Relaxed point defects in CsZn4Ga3Al2Se9Te3 (P1)

Each is one defect in a periodic cell, named by the atoms that it adds and removes. Nearby atoms may have rearranged, and its site needn't be the most stable one. Unless it was free, the lattice is the bulk crystal's, which may come from another functional.

One interstitial Al atom (Al7Cs3Ga9Se27Te9Zn12, charge +3), relaxed in r2SCAN+rVV10:
67
Lattice="-6.2228 3.6155 -7.6853 -5.4172 4.8501 7.6884 8.8761 12.0902 -7.6797" pbc="T T T"
Ga 1.663 12.571 -11.93
Zn 0.297 17.771 -10.281
Se 2.542 13.827 -10.038
Se -1.055 15.62 -9.507
Al 4.345 12.462 -9.253
Se -1.721 8.906 -8.923
Se 3.432 10.498 -8.288
Ga -0.039 7.483 -8.047
Cs -0.021 11.989 -7.769
Ga -2.814 15.764 -7.711
Zn -3.497 9.194 -7.262
Te 5.532 13.592 -7.182
Te -3.483 13.425 -7.001
Te 1.557 15.355 -6.755
Te -4.512 6.842 -6.678
Te 0.959 8.82 -5.961
Te -1.752 17.311 -5.937
Ga 3.563 14.213 -5.674
Ga -2.667 5.606 -5.351
Se -2.646 10.38 -5.299
Se 6.317 10.468 -5.302
Ga -5.444 14.076 -5.279
Se -3.603 3.45 -4.867
Se -6.364 11.941 -4.813
Al -6.174 7.24 -4.727
Al 2.648 7.198 -4.738
Se 2.621 12.104 -4.664
Al -0.023 15.696 -4.682
Se -7.074 5.076 -4.307
Se 1.776 5.072 -4.256
Ga -1.076 8.887 -4.318
Se -1.017 13.597 -4.221
Zn 4.427 10.538 -3.799
Zn -4.533 10.75 -3.748
Se 4.439 15.326 -3.641
Se -1.873 6.81 -3.422
Se -4.604 15.343 -3.408
Zn -5.249 3.9 -3.135
Zn -8.006 12.454 -3.076
Zn 0.552 12.257 -3.022
Se -5.339 8.526 -2.904
Se 3.565 8.47 -2.894
Se 0.895 16.958 -2.896
Al 3.429 13.351 -2.776
Zn 0.08 5.517 -2.576
Zn -2.731 13.969 -2.503
Se -0.207 10.082 -2.329
Se -9.075 10.251 -2.329
Se -0.83 3.357 -1.782
Se -3.582 11.819 -1.761
Al 1.616 8.773 -1.502
Al -7.254 8.89 -1.527
Se -4.44 5.266 -1.295
Se 1.713 13.544 -1.158
Se 0.803 6.764 -0.6
Se -8.133 6.869 -0.6
Ga -2.716 3.9 -0.425
Cs -2.702 8.425 -0.106
Cs -11.519 8.464 -0.127
Zn -6.197 5.61 0.346
Te -6.138 9.994 0.592
Zn -0.311 14.171 0.661
Te -1.023 11.708 1.012
Te -1.696 5.183 1.666
Se -5.409 6.816 2.321
Ga -3.617 5.683 3.304
Zn -7.237 7.153 3.963

One interstitial Al atom (Al7Cs3Ga9Se27Te9Zn12, charge +2, atomic moments summing to 0.6 μB), loosely relaxed in r2SCAN+rVV10:
67
Lattice="-6.2228 3.6155 -7.6853 -5.4172 4.8501 7.6884 8.8761 12.0902 -7.6797" pbc="T T T"
Ga 1.62 12.584 -11.945
Zn 0.307 17.836 -10.166
Se 2.574 13.804 -10.079
Se -1.124 15.643 -9.541
Al 4.384 12.442 -9.283
Se -1.716 8.893 -8.916
Se 3.427 10.492 -8.306
Ga -0.013 7.489 -8.044
Cs -0.013 11.999 -7.774
Ga -2.857 15.808 -7.762
Zn -3.501 9.175 -7.262
Te 5.604 13.495 -7.236
Te -3.49 13.443 -7.026
Te 1.361 15.381 -6.932
Te -4.519 6.832 -6.665
Te 0.98 8.838 -5.96
Te -1.803 17.323 -5.949
Ga 3.597 14.513 -5.704
Ga -2.665 5.588 -5.347
Se -2.638 10.368 -5.309
Se 6.251 10.477 -5.278
Ga -5.429 14.084 -5.281
Se -3.6 3.439 -4.853
Se -6.345 11.944 -4.822
Al -0.043 15.684 -4.781
Al -6.191 7.218 -4.706
Al 2.659 7.2 -4.739
Se 2.591 12.183 -4.717
Se 1.792 5.074 -4.259
Ga -1.066 8.87 -4.329
Se -1.031 13.582 -4.256
Se -7.111 5.078 -4.23
Zn 4.3 10.578 -3.837
Zn -4.516 10.742 -3.747
Se -1.863 6.807 -3.42
Se -4.621 15.347 -3.39
Se 4.494 15.469 -3.221
Zn -5.24 3.928 -3.119
Zn 0.564 12.191 -3.134
Zn -7.991 12.447 -3.082
Se 0.888 16.915 -2.978
Se -5.311 8.519 -2.905
Se 3.559 8.474 -2.894
Al 3.399 13.416 -2.839
Zn 0.079 5.5 -2.579
Zn -2.713 13.999 -2.534
Se -0.222 10.059 -2.335
Se -9.024 10.253 -2.31
Se -0.796 3.34 -1.811
Se -3.567 11.835 -1.773
Al 1.611 8.76 -1.503
Al -7.216 8.884 -1.506
Se -4.391 5.238 -1.265
Se 1.662 13.536 -1.209
Se 0.794 6.751 -0.599
Se -8.04 6.901 -0.49
Ga -2.691 3.796 -0.432
Cs -2.667 8.386 -0.071
Cs -11.533 8.458 -0.051
Zn -6.172 5.547 0.367
Te -6.114 10.004 0.607
Zn -0.316 14.182 0.646
Te -1.023 11.705 1.014
Te -1.728 5.122 1.689
Se -5.37 6.749 2.341
Ga -3.631 5.586 3.385
Zn -7.218 7.113 3.94

Se in place of one Cs atom (Al6Cs2Ga9Se28Te9Zn12, charge +1), loosely relaxed in r2SCAN+rVV10:
66
Lattice="-6.2228 3.6155 -7.6853 -5.4172 4.8501 7.6884 8.8761 12.0902 -7.6797" pbc="T T T"
Ga 1.672 12.549 -12.001
Zn 0.038 17.597 -10.266
Se 2.523 13.765 -10.053
Se -0.855 15.446 -9.479
Al 4.326 12.432 -9.204
Se -1.77 8.872 -9.068
Se 3.506 10.398 -8.289
Ga -0.028 7.573 -8.123
Ga -2.74 15.914 -8.074
Cs 0.041 12.084 -7.812
Zn -3.475 9.152 -7.315
Te -3.435 13.571 -7.127
Te 5.474 13.575 -7.105
Te -4.51 6.794 -6.711
Te 1.67 15.326 -6.658
Te 0.933 8.853 -6.009
Te -1.754 17.226 -5.995
Se -2.645 10.378 -5.374
Ga 3.539 14.1 -5.356
Se 6.279 10.358 -5.348
Ga -5.326 14.055 -5.335
Ga -2.823 5.654 -5.114
Se -6.283 11.897 -4.937
Se 2.606 11.957 -4.866
Se -3.622 3.456 -4.803
Al -6.285 7.235 -4.797
Al 2.742 7.368 -4.804
Al -0.036 15.662 -4.713
Se -7.13 5.089 -4.269
Ga -1.046 8.989 -4.288
Se 1.809 5.179 -4.19
Se -0.933 13.525 -4.247
Zn -4.512 10.7 -3.786
Zn 4.42 10.788 -3.778
Se 4.365 15.351 -3.458
Se -4.539 15.287 -3.429
Se -1.925 6.938 -3.325
Zn -7.862 12.206 -3.163
Zn -5.341 3.884 -3.07
Zn 0.925 12.356 -3.135
Se -5.273 8.448 -2.974
Se 3.591 8.568 -2.942
Se 0.846 16.943 -2.892
Zn -0.147 5.503 -2.496
Zn -2.611 13.951 -2.546
Se -8.98 10.141 -2.373
Se -0.143 10.186 -2.375
Se -0.865 3.312 -1.796
Se -3.587 11.773 -1.78
Al -7.213 8.679 -1.647
Al 1.641 8.833 -1.553
Se -4.426 5.261 -1.297
Se 1.781 13.691 -1.284
Se 0.886 6.745 -0.708
Se -8.086 6.772 -0.615
Ga -2.763 3.841 -0.394
Cs 3.5 16.848 -0.104
Zn -6.152 5.578 0.403
Zn 0.015 14.05 0.368
Te -6.27 10.077 0.578
Te -0.976 11.639 1.004
Se -3.67 9.886 1.069
Te -1.714 5.256 1.583
Se -5.334 6.785 2.377
Ga -3.673 5.338 3.317
Zn -7.223 7.043 3.923

Se in place of one Cs atom (Al6Cs2Ga9Se28Te9Zn12, charge +3), loosely relaxed in r2SCAN+rVV10:
66
Lattice="-6.2228 3.6155 -7.6853 -5.4172 4.8501 7.6884 8.8761 12.0902 -7.6797" pbc="T T T"
Ga 1.644 12.578 -12.024
Zn 0.007 17.66 -10.268
Se 2.503 13.8 -10.075
Se -0.853 15.517 -9.485
Al 4.28 12.436 -9.219
Se -1.483 8.689 -8.874
Se 3.48 10.392 -8.335
Ga -2.769 15.935 -8.101
Cs 0.083 12.083 -7.793
Zn -3.216 8.994 -7.2
Te -3.445 13.552 -7.127
Te 5.431 13.564 -7.096
Te -4.538 6.803 -6.743
Te 1.667 15.366 -6.675
Te -1.782 17.249 -6.018
Te 1.059 8.839 -5.924
Se -2.621 10.428 -5.384
Se 6.291 10.384 -5.426
Ga -5.388 14.102 -5.394
Ga 3.521 14.137 -5.366
Ga -2.834 5.67 -5.151
Se -3.687 3.486 -4.875
Se -6.321 11.932 -4.931
Se 2.613 12.003 -4.859
Al -6.281 7.281 -4.799
Al 2.877 7.393 -4.687
Al -0.065 15.708 -4.748
Se -7.182 5.158 -4.296
Ga -0.999 9.036 -4.307
Se -0.922 13.558 -4.314
Zn -4.531 10.757 -3.796
Zn 4.504 10.899 -3.838
Zn -2.048 2.289 -3.629
Se 1.839 5.459 -3.498
Se -4.564 15.302 -3.486
Se 4.344 15.444 -3.485
Se -2.07 7.056 -3.353
Zn 0.91 12.412 -3.151
Zn -5.413 3.9 -3.126
Se -5.308 8.51 -2.979
Zn -7.759 12.263 -3.043
Se 3.811 8.665 -2.935
Se 0.832 16.962 -2.901
Zn -2.613 13.992 -2.631
Zn -0.552 5.518 -2.421
Se -9.007 10.202 -2.393
Se -0.09 10.186 -2.377
Se -3.381 11.739 -1.879
Se -0.933 3.301 -1.745
Al 1.813 8.976 -1.684
Al -7.233 8.745 -1.642
Se -4.41 5.281 -1.376
Se 1.728 13.698 -1.273
Se 1.389 6.554 -1.247
Se -8.13 6.85 -0.615
Ga -5.042 12.339 -0.353
Ga -2.863 3.813 -0.34
Cs 3.443 16.839 -0.115
Zn -6.236 5.529 0.149
Zn -0.068 13.972 0.386
Te -6.217 10.037 0.64
Te -1.121 11.552 0.966
Te -1.681 5.333 1.502
Se -4.26 8.575 1.48
Se -5.479 6.662 2.333
Ga -3.529 5.342 3.323

Se in place of one Cs atom (Al6Cs2Ga9Se28Te9Zn12, charge -1), loosely relaxed in r2SCAN+rVV10:
66
Lattice="-6.2228 3.6155 -7.6853 -5.4172 4.8501 7.6884 8.8761 12.0902 -7.6797" pbc="T T T"
Ga 1.681 12.572 -12.071
Zn 0.047 17.541 -10.278
Se 2.529 13.833 -10.144
Se -0.916 15.358 -9.567
Al 4.297 12.495 -9.256
Se -1.739 8.851 -8.947
Se 3.495 10.459 -8.352
Ga -2.74 15.879 -8.095
Cs -0.015 11.966 -7.83
Zn -3.51 9.211 -7.292
Te -3.415 13.542 -7.151
Te 5.41 13.568 -7.102
Te -4.488 6.843 -6.663
Te 1.65 15.271 -6.677
Te -1.742 17.269 -6.062
Te 0.922 8.743 -5.973
Se 6.225 10.345 -5.38
Ga -2.587 5.64 -5.339
Se -2.644 10.385 -5.321
Ga -5.301 14.005 -5.33
Ga 3.495 14.039 -5.328
Se -3.573 3.495 -4.853
Al 2.469 6.834 -4.924
Se 2.55 11.889 -4.889
Al -6.244 7.263 -4.766
Se -6.403 11.968 -4.842
Al -0.039 15.687 -4.742
Se -7.12 5.104 -4.293
Se -0.931 13.561 -4.261
Ga -1.064 8.945 -4.246
Se 1.545 4.946 -3.86
Zn 4.271 10.552 -3.797
Zn -4.578 10.764 -3.801
Se 4.369 15.301 -3.464
Se -4.553 15.353 -3.465
Se -1.914 6.864 -3.366
Zn 0.867 12.279 -3.151
Zn -5.267 3.959 -3.141
Se 3.422 8.33 -3.054
Zn -8.063 12.354 -3.063
Se -5.323 8.509 -2.944
Se 0.82 16.995 -2.93
Zn -2.659 14.02 -2.62
Zn -0.081 5.555 -2.252
Se -9.039 10.115 -2.338
Se -0.181 10.179 -2.31
Se -3.617 11.929 -1.905
Se -0.937 3.309 -1.695
Al 1.611 8.767 -1.559
Al -7.229 8.773 -1.524
Se 1.874 13.714 -1.418
Se -4.453 5.264 -1.266
Se -8.095 6.742 -0.644
Se 0.765 6.876 -0.42
Ga -5.443 12.3 -0.389
Ga -2.808 3.848 -0.327
Zn 0.132 14.301 0.125
Zn -6.193 5.553 0.419
Te -6.071 9.921 0.577
Se -2.525 10.231 0.837
Te -0.758 11.968 1.151
Te -1.754 5.241 1.653
Se -5.351 6.747 2.37
Ga -3.702 5.343 3.373
Zn -7.2 7.138 3.938
Cs -5.332 4.842 7.572

Se in place of one Cs atom (Al6Cs2Ga9Se28Te9Zn12, charge -3), relaxed in r2SCAN+rVV10:
66
Lattice="-6.2228 3.6155 -7.6853 -5.4172 4.8501 7.6884 8.8761 12.0902 -7.6797" pbc="T T T"
Ga 1.62 12.631 -11.999
Zn 0.058 17.65 -10.224
Se 2.484 13.832 -10.06
Se -0.925 15.484 -9.459
Al 4.263 12.486 -9.182
Se -1.634 8.719 -8.834
Se 3.465 10.456 -8.276
Ga -2.806 15.937 -8.03
Cs -0.011 11.971 -7.734
Zn -3.501 9.123 -7.255
Te -3.469 13.597 -7.078
Te 5.409 13.678 -7.11
Te -4.623 6.853 -6.707
Te 1.634 15.35 -6.637
Te -1.79 17.308 -5.999
Te 0.925 8.715 -5.916
Ga -2.344 5.625 -5.705
Se -2.591 10.372 -5.324
Se 6.22 10.436 -5.346
Ga -5.456 14.083 -5.346
Ga 3.508 14.136 -5.312
Se -3.674 3.544 -4.892
Al -6.357 7.317 -4.88
Se -6.295 11.936 -4.789
Se 2.566 11.99 -4.818
Al 2.668 7.18 -4.678
Al -0.064 15.741 -4.699
Se -7.203 5.149 -4.289
Ga -1.09 8.878 -4.187
Se -0.956 13.62 -4.217
Se 1.795 5.083 -4.074
Zn -4.46 10.725 -3.725
Zn 4.357 10.748 -3.742
Se -4.619 15.386 -3.468
Se -1.942 6.82 -3.409
Se 4.353 15.369 -3.419
Zn -5.307 3.978 -3.19
Se -5.313 8.456 -3.094
Zn 0.862 12.368 -3.083
Zn -7.966 12.362 -3.043
Se 3.579 8.527 -2.889
Se 0.778 17.023 -2.873
Zn -2.721 14.065 -2.566
Zn -0.014 5.615 -2.509
Se -8.926 10.142 -2.297
Se -0.133 10.211 -2.338
Se -0.925 3.394 -1.787
Se -3.464 11.916 -1.845
Al -7.043 8.808 -1.5
Al 1.618 8.832 -1.503
Se -4.525 5.281 -1.312
Se 1.709 13.729 -1.224
Se -8.07 6.837 -0.602
Se 0.858 6.826 -0.557
Ga -2.79 3.968 -0.405
Se -3.126 8.664 -0.331
Ga -5.337 12.081 -0.313
Zn -6.172 5.635 0.441
Te -5.358 9.558 0.475
Zn -0.095 13.976 0.466
Te -1.112 11.625 1.003
Te -1.827 5.366 1.603
Se -5.439 6.75 2.491
Ga -3.688 5.421 3.416
Zn -7.374 7.213 3.942
Cs -5.339 4.889 7.583

Se in place of one Cs atom (Al6Cs2Ga9Se28Te9Zn12, charge +2, atomic moments summing to 0.6 μB), relaxed in r2SCAN+rVV10:
66
Lattice="-6.2228 3.6155 -7.6853 -5.4172 4.8501 7.6884 8.8761 12.0902 -7.6797" pbc="T T T"
Ga 1.65 12.593 -12.032
Zn 0.042 17.586 -10.235
Se 2.533 13.824 -10.085
Se -0.885 15.439 -9.494
Al 4.297 12.456 -9.21
Se -1.654 8.849 -8.961
Se 3.489 10.413 -8.344
Ga -2.784 15.926 -8.103
Cs 0.065 12.129 -7.798
Zn -3.446 9.169 -7.307
Te -3.454 13.577 -7.148
Te 5.451 13.591 -7.094
Te -4.547 6.843 -6.753
Te 1.755 15.457 -6.611
Te 0.993 8.827 -5.994
Te -1.776 17.269 -6.036
Se -2.613 10.42 -5.398
Se 6.238 10.357 -5.403
Ga -5.385 14.095 -5.394
Ga -2.75 5.691 -5.29
Ga 3.551 14.099 -5.33
Se -3.659 3.516 -4.924
Se -6.283 11.918 -4.904
Se 2.589 11.976 -4.875
Al -6.221 7.258 -4.766
Al 2.758 7.294 -4.818
Al -0.058 15.742 -4.742
Se -7.155 5.138 -4.277
Ga -1.023 9.014 -4.321
Se -0.919 13.596 -4.313
Se 1.801 5.099 -3.954
Zn -4.468 10.746 -3.796
Zn 4.41 10.765 -3.811
Zn -2.093 2.362 -3.583
Se -4.578 15.334 -3.489
Se -1.955 6.957 -3.424
Se 4.369 15.359 -3.423
Zn 0.892 12.393 -3.156
Zn -5.347 3.921 -3.143
Se -5.276 8.508 -2.955
Se 3.607 8.507 -2.959
Zn -7.768 12.23 -3.049
Se 0.845 17.004 -2.904
Zn -2.641 14.012 -2.638
Zn -0.252 5.559 -2.456
Se -8.996 10.164 -2.356
Se -0.137 10.208 -2.406
Se -0.878 3.336 -1.769
Se -3.47 11.819 -1.849
Al -7.197 8.762 -1.591
Al 1.649 8.86 -1.595
Se -4.341 5.296 -1.379
Se 1.736 13.714 -1.295
Se 0.921 6.764 -0.737
Se -8.087 6.821 -0.608
Ga -5.267 12.401 -0.435
Ga -2.778 3.84 -0.343
Cs 3.455 16.861 -0.103
Zn -6.135 5.615 0.16
Zn -0.062 13.964 0.36
Te -6.24 10.111 0.542
Te -1.097 11.54 0.919
Te -1.662 5.291 1.581
Se -3.8 8.498 1.774
Se -5.311 6.735 2.407
Ga -3.507 5.263 3.393

Se in place of one Cs atom (Al6Cs2Ga9Se28Te9Zn12, charge -2, atomic moments summing to 0.6 μB), loosely relaxed in r2SCAN+rVV10:
66
Lattice="-6.2228 3.6155 -7.6853 -5.4172 4.8501 7.6884 8.8761 12.0902 -7.6797" pbc="T T T"
Ga 1.655 12.628 -11.991
Zn -0.001 17.632 -10.254
Se 2.549 13.856 -10.058
Se -0.887 15.498 -9.47
Al 4.328 12.505 -9.192
Se -1.751 8.89 -8.96
Se 3.512 10.49 -8.267
Ga -0.042 7.514 -8.08
Ga -2.755 15.942 -8.032
Cs -0.011 11.926 -7.768
Zn -3.514 9.259 -7.296
Te -3.389 13.591 -7.089
Te 5.449 13.649 -7.075
Te -4.568 6.913 -6.664
Te 1.621 15.3 -6.649
Te -1.75 17.314 -5.983
Te 1.131 8.481 -5.95
Ga -2.679 5.705 -5.339
Se -2.545 10.359 -5.321
Se 6.255 10.461 -5.282
Ga -5.322 14.08 -5.319
Ga 3.484 14.07 -5.32
Se -3.642 3.559 -4.842
Se -6.25 11.945 -4.79
Se 2.581 11.926 -4.813
Al -6.302 7.341 -4.749
Al -0.048 15.723 -4.691
Se -7.149 5.175 -4.255
Ga -0.912 8.894 -4.314
Se -0.921 13.597 -4.179
Se 1.64 4.853 -3.945
Zn 4.314 10.617 -3.65
Zn -4.417 10.753 -3.72
Se 4.323 15.373 -3.461
Se -1.911 6.903 -3.38
Se -4.56 15.388 -3.415
Zn -5.309 3.998 -3.101
Zn -7.966 12.346 -3.106
Zn 0.902 12.337 -3.075
Se 3.598 8.447 -2.966
Se -5.328 8.524 -2.919
Se 0.837 17.053 -2.901
Zn -2.66 14.06 -2.535
Zn -0.009 5.659 -2.396
Se -0.098 10.158 -2.395
Se -9.057 10.139 -2.349
Se -3.542 11.925 -1.784
Se -0.927 3.412 -1.747
Al 1.769 8.845 -1.596
Al -7.263 8.794 -1.54
Se -4.474 5.323 -1.254
Se 1.778 13.743 -1.247
Se -8.138 6.805 -0.611
Se 0.821 6.928 -0.518
Ga -2.787 3.929 -0.34
Se -2.871 9.109 0.266
Zn -6.242 5.576 0.411
Zn 0.008 14.134 0.444
Te -6.198 9.985 0.569
Te -0.836 11.68 0.923
Te -1.763 5.341 1.654
Al -3.141 10.818 1.813
Se -5.416 6.79 2.345
Ga -3.749 5.405 3.347
Zn -7.244 7.207 3.927
Cs -5.363 4.862 7.587

Se in place of one Zn atom (Al6Cs3Ga9Se28Te9Zn11, charge +2), loosely relaxed in r2SCAN+rVV10:
66
Lattice="-6.2228 3.6155 -7.6853 -5.4172 4.8501 7.6884 8.8761 12.0902 -7.6797" pbc="T T T"
Ga 1.641 12.611 -11.975
Zn 0.028 17.612 -10.253
Se 2.541 13.831 -10.053
Se -0.885 15.461 -9.468
Al 4.318 12.47 -9.2
Se -1.637 8.836 -9.008
Se 3.493 10.445 -8.28
Ga -2.756 15.952 -8.052
Cs 0.064 12.122 -7.799
Se -3.52 9.233 -7.271
Te -3.466 13.593 -7.09
Te 5.447 13.586 -7.075
Te 1.642 15.341 -6.659
Te -4.555 6.802 -6.617
Te 0.991 8.85 -5.996
Te -1.786 17.275 -5.974
Ga -2.612 5.582 -5.279
Se 6.257 10.423 -5.317
Ga -5.389 14.143 -5.337
Ga 3.498 14.117 -5.341
Se -2.595 10.425 -5.213
Se -3.639 3.491 -4.864
Se -6.332 11.982 -4.857
Se 2.569 11.968 -4.836
Al -6.327 7.284 -4.653
Al 2.712 7.254 -4.706
Al -0.064 15.698 -4.724
Se -7.113 5.107 -4.271
Se 1.779 5.128 -4.236
Ga -0.922 8.91 -4.246
Se -0.966 13.555 -4.236
Zn 4.386 10.787 -3.76
Zn -4.631 10.767 -3.682
Se -1.873 6.874 -3.397
Se -4.582 15.334 -3.409
Se 4.338 15.34 -3.435
Zn -8.069 12.313 -3.175
Zn -5.294 3.925 -3.091
Zn 0.904 12.427 -3.116
Se -5.348 8.536 -2.878
Se 3.577 8.539 -2.891
Se 0.822 16.989 -2.911
Zn 0.023 5.442 -2.609
Zn -2.632 14.038 -2.545
Se -9.086 10.197 -2.356
Se -0.188 10.217 -2.341
Se -0.886 3.345 -1.78
Se -3.551 11.842 -1.794
Al -7.315 8.829 -1.511
Al 1.653 8.917 -1.538
Se -4.428 5.276 -1.264
Se 1.744 13.714 -1.246
Se 0.644 6.892 -0.684
Se -8.116 6.804 -0.619
Ga -2.776 3.829 -0.365
Ga -5.363 12.265 -0.301
Cs 3.446 16.837 -0.14
Cs -2.736 8.454 -0.047
Zn -6.207 5.591 0.406
Zn -0.016 14.081 0.423
Te -6.17 9.974 0.604
Te -1.038 11.716 1.022
Te -1.752 5.209 1.679
Se -5.351 6.798 2.359
Ga -3.753 5.352 3.377
Zn -7.242 7.097 3.915

Se in place of one Ga atom (Al6Cs3Ga8Se28Te9Zn12, charge +3), relaxed in r2SCAN+rVV10:
66
Lattice="-6.2228 3.6155 -7.6853 -5.4172 4.8501 7.6884 8.8761 12.0902 -7.6797" pbc="T T T"
Ga 1.625 12.573 -12.094
Zn 0.051 17.594 -10.186
Se 2.495 13.79 -10.117
Se -0.905 15.44 -9.485
Al 4.289 12.403 -9.332
Se -1.725 8.921 -8.931
Se 3.471 10.422 -8.347
Ga -2.793 15.927 -8.079
Ga -0.049 7.5 -8.025
Cs 0.035 12.038 -7.811
Cs -2.708 20.454 -7.756
Zn -3.508 9.225 -7.271
Te -3.44 13.537 -7.118
Te 5.454 13.471 -7.117
Te 1.689 15.313 -6.707
Te -4.586 6.9 -6.635
Te 0.975 8.816 -5.973
Te -1.768 17.252 -6.031
Ga -5.404 14.112 -5.513
Se 6.178 10.401 -5.412
Ga -2.692 5.67 -5.34
Se -2.669 10.402 -5.301
Ga 3.503 14.139 -5.295
Se -3.613 3.507 -4.869
Se 2.596 11.983 -4.873
Al -0.045 15.675 -4.764
Al 2.651 7.207 -4.68
Al -6.147 7.338 -4.615
Se -6.454 11.635 -4.586
Se -7.149 5.217 -4.253
Ga -1.023 8.986 -4.308
Se -0.955 13.557 -4.297
Se 1.741 5.059 -4.178
Zn 4.35 10.745 -3.763
Zn -4.413 10.582 -3.621
Se -4.649 15.279 -3.534
Se 4.477 15.417 -3.5
Se -1.89 6.895 -3.425
Zn -5.367 3.855 -3.234
Zn 0.88 12.397 -3.151
Se 3.589 8.515 -2.919
Zn -8.183 12.363 -2.883
Se 0.865 16.955 -2.941
Se -5.303 8.441 -2.7
Zn -2.674 14.022 -2.648
Zn 0.041 5.64 -2.549
Se -0.144 10.215 -2.389
Se -9.142 10.192 -2.147
Se -0.973 3.384 -1.79
Se -3.596 11.897 -1.775
Al 1.64 8.857 -1.569
Al -7.293 8.837 -1.379
Se -4.457 5.215 -1.301
Se 1.744 13.715 -1.297
Se 0.812 6.851 -0.604
Se -8.083 6.772 -0.548
Se -2.776 3.864 -0.296
Cs -2.717 8.532 -0.216
Zn -0.056 13.998 0.329
Zn -6.227 5.601 0.534
Te -6.14 10.02 0.66
Te -1.142 11.628 0.993
Te -1.398 5.841 1.955
Se -5.286 6.852 2.396
Ga -3.627 5.511 3.48
Zn -7.286 7.047 3.84

Se in place of one Ga atom (Al6Cs3Ga8Se28Te9Zn12, charge +1), relaxed in r2SCAN+rVV10:
66
Lattice="-6.2228 3.6155 -7.6853 -5.4172 4.8501 7.6884 8.8761 12.0902 -7.6797" pbc="T T T"
Ga 1.657 12.586 -11.993
Zn 0.017 17.593 -10.212
Se 2.539 13.82 -10.047
Se -0.906 15.446 -9.456
Al 4.317 12.441 -9.225
Se -1.748 8.882 -8.926
Se 3.496 10.438 -8.288
Ga -0.045 7.478 -8.045
Ga -2.788 15.921 -8.04
Cs -0.002 12.048 -7.777
Cs -2.706 20.488 -7.756
Zn -3.521 9.211 -7.264
Te -3.471 13.582 -7.079
Te 5.448 13.478 -7.027
Te 1.654 15.326 -6.664
Te -4.553 6.854 -6.647
Te 0.954 8.82 -5.99
Te -1.768 17.271 -5.992
Ga -2.67 5.651 -5.331
Se -2.66 10.399 -5.31
Se 6.24 10.402 -5.322
Ga -5.402 14.11 -5.328
Ga 3.478 14.1 -5.298
Se -3.602 3.501 -4.83
Se -6.336 11.955 -4.804
Se 2.561 11.953 -4.836
Al -6.222 7.218 -4.685
Al 2.679 7.25 -4.718
Al -0.056 15.698 -4.709
Se 1.793 5.104 -4.261
Ga -1.032 8.974 -4.3
Se -7.167 5.104 -4.241
Se -0.952 13.571 -4.23
Zn 4.359 10.747 -3.743
Zn -4.514 10.758 -3.733
Se -1.842 6.863 -3.419
Se -4.583 15.347 -3.414
Se 4.342 15.344 -3.422
Zn -5.334 3.89 -3.159
Zn -8.021 12.418 -3.09
Zn 0.886 12.395 -3.095
Se -5.373 8.528 -2.881
Se 3.562 8.527 -2.899
Se 0.852 16.992 -2.902
Zn 0.116 5.569 -2.581
Zn -2.662 14.003 -2.552
Se -9.09 10.22 -2.356
Se -0.151 10.198 -2.369
Se -0.744 3.324 -1.861
Se -3.581 11.848 -1.765
Al -7.312 8.85 -1.496
Al 1.626 8.841 -1.514
Se -4.549 5.381 -1.34
Se 1.758 13.73 -1.254
Se -8.146 6.822 -0.6
Se 0.796 6.812 -0.602
Se -2.767 3.893 -0.42
Cs -2.673 8.484 -0.12
Zn -6.274 5.615 0.445
Zn -0.019 14.048 0.404
Te -6.17 9.985 0.598
Te -1.041 11.704 1.032
Te -1.668 5.326 1.807
Se -5.327 6.804 2.344
Ga -3.75 5.365 3.413
Zn -7.234 7.092 3.883

Se in place of one Ga atom (Al6Cs3Ga8Se28Te9Zn12, charge +2, atomic moments summing to 0.6 μB), relaxed in r2SCAN+rVV10:
66
Lattice="-6.2228 3.6155 -7.6853 -5.4172 4.8501 7.6884 8.8761 12.0902 -7.6797" pbc="T T T"
Ga 1.656 12.595 -12.025
Zn 0.019 17.582 -10.198
Se 2.535 13.808 -10.057
Se -0.905 15.434 -9.461
Al 4.311 12.406 -9.266
Se -1.742 8.905 -8.923
Se 3.485 10.425 -8.299
Ga -0.043 7.495 -8.043
Ga -2.791 15.908 -8.046
Cs 0.009 12.04 -7.791
Cs -2.687 20.466 -7.76
Zn -3.511 9.232 -7.259
Te -3.464 13.564 -7.081
Te 5.46 13.442 -7.043
Te -4.556 6.874 -6.662
Te 1.673 15.311 -6.688
Te 0.96 8.816 -5.98
Te -1.764 17.268 -6.004
Se 6.207 10.41 -5.36
Ga -5.414 14.073 -5.366
Ga -2.675 5.665 -5.338
Se -2.658 10.411 -5.301
Ga 3.477 14.099 -5.288
Se -3.606 3.509 -4.848
Se 2.569 11.95 -4.849
Al -6.199 7.245 -4.683
Al 2.669 7.235 -4.706
Se -6.351 11.896 -4.739
Al -0.049 15.688 -4.732
Ga -1.026 8.988 -4.299
Se -0.949 13.567 -4.251
Se -7.158 5.134 -4.233
Se 1.763 5.089 -4.225
Zn -4.479 10.732 -3.694
Zn 4.352 10.737 -3.743
Se -4.601 15.343 -3.462
Se -1.866 6.884 -3.423
Se 4.37 15.352 -3.435
Zn -5.343 3.864 -3.187
Zn 0.884 12.392 -3.109
Zn -8.052 12.418 -3.043
Se -5.361 8.517 -2.852
Se 3.571 8.515 -2.902
Se 0.866 16.972 -2.913
Zn 0.089 5.63 -2.568
Zn -2.669 14.017 -2.587
Se -0.148 10.206 -2.369
Se -9.092 10.218 -2.329
Se -0.887 3.379 -1.819
Se -3.572 11.869 -1.753
Al -7.301 8.857 -1.464
Al 1.634 8.853 -1.525
Se -4.495 5.314 -1.324
Se 1.763 13.721 -1.267
Se -8.104 6.804 -0.594
Se 0.797 6.834 -0.59
Se -2.781 3.873 -0.353
Cs -2.684 8.526 -0.157
Zn -0.027 14.021 0.373
Zn -6.256 5.604 0.484
Te -6.158 10.006 0.616
Te -1.063 11.679 1.031
Te -1.613 5.45 1.821
Se -5.32 6.829 2.368
Ga -3.735 5.387 3.423
Zn -7.271 7.063 3.86
